Relaxed structures: P6/mmm HfB2(11-20) on I-42d SiO2(110)

4 cells of HfB2(11-20) on 3 of SiO2(110), with [0001] along [1-10]; the film is strained by +0.9% and −0.6% in the plane and +0.3% along its normal. The learned potential PET-MAD placed the film on the substrate, for up to three pairs of terminations. DFT then relaxed up to 6 Å on each side of the interface, with the rest of the substrate held and the rest of the film rigid, and the same atoms of each slab alone.

The interface (64 B, 32 Hf, 66 O and 33 Si atoms), relaxed in r2SCAN+rVV10:
195
Lattice="4.7502 5.0174 0 -10.3247 5.0174 0 0 0 44.8" pbc="T T F"
O 0.726 2.079 7.022
O -4.573 7.096 7.022
O 0.452 7.096 7.022
Si -3.119 2.477 7.878
Si 1.906 2.477 7.878
Si -3.394 7.495 7.878
O -7.555 3.944 8.157
O -2.53 3.944 8.157
O 2.495 3.944 8.157
O -2.291 1.488 8.844
O -7.591 6.505 8.844
O -2.566 6.505 8.844
Si -7.795 4.988 9.367
Si -2.771 4.988 9.367
Si 2.254 4.988 9.367
O -9.3 4.742 9.899
O -4.275 4.742 9.899
O 0.75 4.742 9.899
O -6.785 4.736 10.595
O -1.76 4.736 10.595
O 3.265 4.736 10.595
Si -10.313 5.017 11.121
Si -5.288 5.017 11.121
Si -0.263 5.017 11.121
O 0.188 1.528 11.608
O -5.112 6.546 11.608
O -0.087 6.546 11.608
O -4.975 4.034 12.36
O 0.05 4.034 12.36
O -5.249 9.051 12.36
Si -5.162 2.509 12.85
Si -0.137 2.509 12.85
Si -5.437 7.526 12.85
O -1.65 2.238 13.341
O -6.95 7.255 13.341
O -1.925 7.255 13.341
O -4.162 2.238 14.087
O 0.863 2.238 14.087
O -4.437 7.255 14.087
Si -2.65 2.509 14.578
Si 2.375 2.509 14.578
Si -2.925 7.526 14.578
O -7.487 4.034 15.069
O -2.462 4.034 15.069
O 2.563 4.034 15.069
O -2.325 1.525 15.814
O -7.625 6.543 15.814
O -2.6 6.543 15.814
Si -7.812 5.017 16.305
Si -2.787 5.017 16.305
Si 2.238 5.017 16.305
O -9.325 4.747 16.796
O -4.3 4.747 16.796
O 0.725 4.747 16.796
O -6.812 4.747 17.542
O -1.787 4.747 17.542
O 3.238 4.747 17.542
Si 0 0 18.032
Si -5.3 5.017 18.032
Si -0.275 5.017 18.032
O 0.188 1.525 18.523
O -5.112 6.543 18.523
O -0.087 6.543 18.523
O -4.975 4.034 19.269
O 0.05 4.034 19.269
O -5.249 9.051 19.269
Si -5.162 2.509 19.76
Si -0.137 2.509 19.76
Si -5.437 7.526 19.76
O -6.979 7.157 20.05
O -1.647 2.287 20.268
O -1.918 7.423 20.397
O -4.154 2.2 20.975
O 0.879 2.221 20.981
O -4.464 7.211 21.013
Si -7.892 7.481 21.323
Si -2.662 2.447 21.515
Si -2.989 7.512 21.623
O 2.783 3.993 21.691
O -2.514 3.917 22.157
O -7.86 3.955 22.333
O -7.449 6.528 22.534
O -2.333 1.355 22.641
O -2.555 6.444 22.763
Si 2.369 4.812 23.012
Si -7.932 5.223 23.317
O 0.924 4.182 23.449
Si -2.723 4.956 23.367
O -4.203 4.793 24.003
O -9.339 5.612 24.031
O 3.399 4.595 24.228
O -1.531 4.623 24.497
O -6.879 4.996 24.56
Si 0.156 4.802 24.739
O -5.243 7.151 24.718
O 0.495 6.375 24.754
Si -5.309 5.547 24.941
Si -0.315 0.528 25.029
O -1.271 1.911 25.44
Hf -5.454 7.728 26.642
Hf -1.585 3.981 26.72
B 0.972 3.963 26.709
Hf -7.784 5.245 26.706
Hf 0.814 6.628 26.711
B 2.299 2.737 26.827
B -0.007 0.196 26.913
B -1.256 1.448 26.858
B -3.989 3.995 26.933
B -5.256 5.188 26.879
B -2.908 7.722 26.925
B -1.723 6.573 26.959
B -2.022 2.137 28.306
Hf 0.528 2.127 28.35
B 0.328 4.634 28.287
Hf 2.83 4.596 28.295
B -5.994 5.891 28.332
B -0.968 5.87 28.346
B -7.319 7.13 28.323
Hf -5.848 3.386 28.381
B -3.328 3.377 28.419
Hf -3.483 5.872 28.379
B -3.621 8.396 28.362
B -4.911 9.618 28.353
B -0.03 0.226 29.91
B -1.349 1.477 29.891
B 2.352 2.74 29.924
Hf -1.488 4.002 29.945
B 1.015 4.003 29.895
Hf -7.836 5.256 29.937
B -5.332 5.26 29.934
B -1.629 6.503 29.949
Hf 0.877 6.502 29.937
Hf -5.471 7.76 29.939
B -2.959 7.761 29.947
B -3.994 3.996 29.963
B -2.014 2.112 31.483
Hf 0.496 2.117 31.501
Hf -5.852 3.373 31.522
B -3.342 3.372 31.506
B 0.359 4.626 31.486
Hf 2.868 4.624 31.492
B -5.991 5.882 31.494
Hf -3.481 5.88 31.523
B -0.969 5.882 31.5
B -7.321 7.139 31.493
B -3.618 8.389 31.499
B -4.947 9.644 31.486
B -0.03 0.235 33.064
B -1.355 1.489 33.064
B 2.345 2.744 33.064
B -4.004 3.998 33.064
Hf -1.491 3.997 33.064
B 1.02 3.998 33.064
Hf -7.841 5.252 33.064
B -5.33 5.253 33.064
B -1.629 6.507 33.064
Hf 0.884 6.506 33.064
Hf -5.466 7.76 33.064
B -2.955 7.761 33.064
B -2.016 2.114 34.621
Hf 0.495 2.116 34.641
Hf -5.855 3.37 34.641
B -3.344 3.372 34.621
B 0.359 4.622 34.621
Hf 2.87 4.625 34.641
B -5.991 5.877 34.621
Hf -3.48 5.879 34.641
B -0.969 5.881 34.621
B -7.319 7.135 34.621
B -3.616 8.386 34.621
B -4.944 9.644 34.621
B -0.031 0.235 36.202
B -1.354 1.487 36.202
B 2.344 2.744 36.202
B -4.006 3.998 36.202
Hf -1.491 3.997 36.208
B 1.021 3.996 36.202
B -5.329 5.25 36.202
Hf -7.841 5.252 36.208
B -1.631 6.507 36.202
Hf 0.884 6.506 36.208
Hf -5.466 7.76 36.208
B -2.954 7.759 36.202
B -2.042 2.14 37.711
B -3.317 3.344 37.709
B 0.333 4.649 37.711
B -6.017 5.903 37.711
B -0.942 5.852 37.709
B -7.292 7.107 37.709
B -3.641 8.412 37.711
B -4.917 9.615 37.709
Hf 0.493 2.116 37.789
Hf -5.856 3.37 37.789
Hf 2.869 4.624 37.789
Hf -3.481 5.879 37.789

The strained slab of P6/mmm HfB2(11-20) alone (64 B and 32 Hf atoms), relaxed in r2SCAN+rVV10:
96
Lattice="4.7502 5.0174 0 -10.3247 5.0174 0 0 0 25.6" pbc="T T F"
Hf -1.493 4.001 7.25
Hf -7.843 5.256 7.25
Hf 0.882 6.51 7.25
Hf -5.468 7.764 7.25
B -0.059 0.269 7.362
B -1.326 1.461 7.362
B 2.316 2.777 7.362
B -4.033 4.032 7.362
B 1.05 3.97 7.362
B -5.3 5.224 7.362
B -1.658 6.54 7.362
B -2.925 7.733 7.362
B -2.024 2.124 8.851
Hf 0.495 2.119 8.854
Hf -5.855 3.374 8.854
B -3.336 3.369 8.851
B 0.351 4.633 8.851
Hf 2.87 4.628 8.854
B -5.999 5.888 8.851
Hf -3.48 5.883 8.854
B -0.961 5.877 8.851
B -7.311 7.132 8.851
B -3.623 8.396 8.851
B -4.936 9.64 8.851
B -0.026 0.234 10.442
B -1.359 1.496 10.442
B 2.349 2.743 10.442
B -4.001 3.997 10.442
B 1.016 4.005 10.442
B -5.334 5.259 10.442
B -1.626 6.506 10.442
B -2.958 7.768 10.442
Hf -1.492 4.001 10.458
Hf -7.842 5.255 10.458
Hf 0.883 6.51 10.458
Hf -5.467 7.764 10.458
B -2.015 2.118 12.012
Hf 0.495 2.119 12.026
Hf -5.855 3.374 12.026
B -3.345 3.375 12.012
B 0.36 4.627 12.012
Hf 2.87 4.628 12.026
B -5.99 5.881 12.012
Hf -3.48 5.882 12.026
B -0.97 5.884 12.012
B -7.32 7.138 12.012
B -3.615 8.39 12.012
B -4.944 9.647 12.012
B -0.03 0.238 13.582
B -1.356 1.493 13.581
B 2.345 2.747 13.582
B -4.005 4.001 13.582
Hf -1.491 4 13.581
B 1.019 4.001 13.581
Hf -7.841 5.255 13.581
B -5.331 5.256 13.581
B -1.63 6.51 13.582
Hf 0.884 6.509 13.581
Hf -5.466 7.764 13.581
B -2.956 7.764 13.581
B -2.017 2.117 15.138
B -3.344 3.375 15.138
B 0.358 4.626 15.138
B -5.991 5.88 15.138
B -0.969 5.884 15.138
B -7.319 7.138 15.138
B -3.616 8.389 15.138
B -4.944 9.647 15.138
Hf 0.495 2.119 15.158
Hf -5.855 3.374 15.158
Hf 2.869 4.628 15.158
Hf -3.48 5.882 15.158
B -0.032 0.238 16.719
B -1.355 1.49 16.719
B 2.343 2.747 16.719
B -4.007 4.001 16.719
Hf -1.492 4 16.725
B 1.02 3.999 16.719
Hf -7.842 5.255 16.725
B -5.329 5.253 16.719
B -1.631 6.51 16.719
Hf 0.883 6.509 16.725
Hf -5.467 7.763 16.725
B -2.954 7.762 16.719
B -2.042 2.143 18.228
B -3.318 3.347 18.227
B 0.333 4.652 18.228
B -6.017 5.907 18.228
B -0.943 5.856 18.227
B -7.292 7.11 18.227
B -3.642 8.415 18.228
B -4.917 9.619 18.227
Hf 0.493 2.119 18.306
Hf -5.857 3.373 18.306
Hf 2.868 4.628 18.306
Hf -3.482 5.882 18.306
